Relaxed structures from a DFT study of these cases:
- Ni in place of one Pd atom in the top plane of the Pd(100) surface
- Ni in place of one Pd atom 1.9 Å below the Pd(100) surface
- Ni in place of one Pd atom 3.9 Å below the Pd(100) surface

They can include metastable forms, forms that only their symmetry keeps from distorting, and reference structures, such as a clean host or a free molecule. Many lattices were held, and may come from another functional. Learned potentials proposed many of the starting structures, and made any amorphous part.

A slab (1 Ni and 47 Pd atoms), relaxed in rev-vdW-DF2 with the first 16 atoms held:
48
Lattice="7.8173 0 0 0 7.8173 0 0 0 23.3" pbc="T T F"
Pd 0 0 5.5
Pd 3.909 0 5.5
Pd 1.954 1.954 5.5
Pd 5.863 1.954 5.5
Pd 0 3.909 5.5
Pd 3.909 3.909 5.5
Pd 1.954 5.863 5.5
Pd 5.863 5.863 5.5
Pd 1.954 0 7.454
Pd 5.863 0 7.454
Pd 0 1.954 7.454
Pd 3.909 1.954 7.454
Pd 1.954 3.909 7.454
Pd 5.863 3.909 7.454
Pd 0 5.863 7.454
Pd 3.909 5.863 7.454
Pd 3.911 0 9.403
Pd 7.815 0 9.403
Pd 1.955 1.957 9.402
Pd 5.863 1.957 9.404
Pd 3.911 3.909 9.404
Pd 7.815 3.909 9.404
Pd 1.955 5.861 9.402
Pd 5.863 5.861 9.404
Pd 1.954 0.001 11.349
Pd 5.863 0 11.364
Pd 3.913 1.959 11.359
Pd 7.813 1.958 11.359
Pd 1.954 3.909 11.364
Pd 5.863 3.909 11.376
Pd 3.913 5.86 11.359
Pd 7.813 5.86 11.359
Pd 0.004 0.001 13.299
Pd 3.904 0.001 13.299
Pd 1.954 1.951 13.299
Pd 5.863 1.954 13.331
Pd 0 3.909 13.329
Pd 3.908 3.909 13.329
Pd 1.954 5.869 13.299
Pd 5.863 5.864 13.331
Ni 1.954 0 14.992
Pd 5.863 0.001 15.244
Pd 0.053 1.902 15.244
Pd 3.855 1.903 15.244
Pd 1.954 3.91 15.242
Pd 5.863 3.909 15.242
Pd 0.053 5.916 15.244
Pd 3.855 5.917 15.244

A slab (1 Ni and 47 Pd atoms), relaxed in rev-vdW-DF2 with the first 16 atoms held:
48
Lattice="7.8173 0 0 0 7.8173 0 0 0 23.3" pbc="T T F"
Pd 0 0 5.5
Pd 3.909 0 5.5
Pd 1.954 1.954 5.5
Pd 5.863 1.954 5.5
Pd 0 3.909 5.5
Pd 3.909 3.909 5.5
Pd 1.954 5.863 5.5
Pd 5.863 5.863 5.5
Pd 1.954 0 7.454
Pd 5.863 0 7.454
Pd 0 1.954 7.454
Pd 3.909 1.954 7.454
Pd 1.954 3.909 7.454
Pd 5.863 3.909 7.454
Pd 0 5.863 7.454
Pd 3.909 5.863 7.454
Pd 0 0 9.391
Pd 3.909 0 9.407
Pd 1.952 1.952 9.405
Pd 5.865 1.952 9.404
Pd 0 3.909 9.407
Pd 3.909 3.909 9.407
Pd 1.953 5.865 9.404
Pd 5.865 5.865 9.404
Pd 1.928 0 11.369
Pd 5.89 0 11.369
Pd 0 1.928 11.369
Pd 3.909 1.947 11.355
Pd 1.947 3.909 11.355
Pd 5.87 3.909 11.354
Pd 0 5.89 11.369
Pd 3.909 5.87 11.355
Pd 3.908 0 13.29
Pd 1.933 1.933 13.284
Pd 5.883 1.933 13.284
Pd 0 3.908 13.29
Pd 3.908 3.908 13.285
Pd 1.933 5.884 13.284
Pd 5.884 5.884 13.284
Ni -0.001 7.816 13.275
Pd 1.911 0 15.177
Pd 5.905 0 15.177
Pd 3.908 1.946 15.202
Pd 7.816 1.912 15.177
Pd 1.946 3.908 15.202
Pd 5.87 3.908 15.202
Pd 0 5.905 15.177
Pd 3.908 5.87 15.202

A slab (1 Ni and 47 Pd atoms), relaxed in rev-vdW-DF2 with the first 16 atoms held:
48
Lattice="7.8173 0 0 0 7.8173 0 0 0 23.3" pbc="T T F"
Pd 0 0 5.5
Pd 3.909 0 5.5
Pd 1.954 1.954 5.5
Pd 5.863 1.954 5.5
Pd 0 3.909 5.5
Pd 3.909 3.909 5.5
Pd 1.954 5.863 5.5
Pd 5.863 5.863 5.5
Pd 1.954 0 7.454
Pd 5.863 0 7.454
Pd 0 1.954 7.454
Pd 3.909 1.954 7.454
Pd 1.954 3.909 7.454
Pd 5.863 3.909 7.454
Pd 0 5.863 7.454
Pd 3.909 5.863 7.454
Pd 0.024 0.001 9.411
Pd 3.884 0.001 9.411
Pd 1.954 1.932 9.411
Pd 5.863 1.949 9.399
Pd 0.005 3.909 9.399
Pd 3.903 3.909 9.399
Pd 1.954 5.887 9.411
Pd 5.863 5.869 9.399
Ni 1.954 0.001 11.335
Pd 5.863 0.001 11.334
Pd 0.026 1.929 11.333
Pd 3.883 1.929 11.333
Pd 1.954 3.91 11.333
Pd 5.863 3.91 11.334
Pd 0.026 5.891 11.333
Pd 3.882 5.891 11.333
Pd 0.027 0.001 13.252
Pd 3.88 0.001 13.252
Pd 1.954 1.928 13.251
Pd 5.863 1.949 13.262
Pd 0.006 3.91 13.261
Pd 3.902 3.91 13.261
Pd 1.954 5.892 13.251
Pd 5.863 5.871 13.263
Pd 1.954 0.001 15.217
Pd 5.861 0.001 15.187
Pd 0.004 1.951 15.19
Pd 3.904 1.952 15.19
Pd 1.953 3.91 15.186
Pd 5.863 3.91 15.186
Pd 0.004 5.868 15.191
Pd 3.904 5.867 15.19
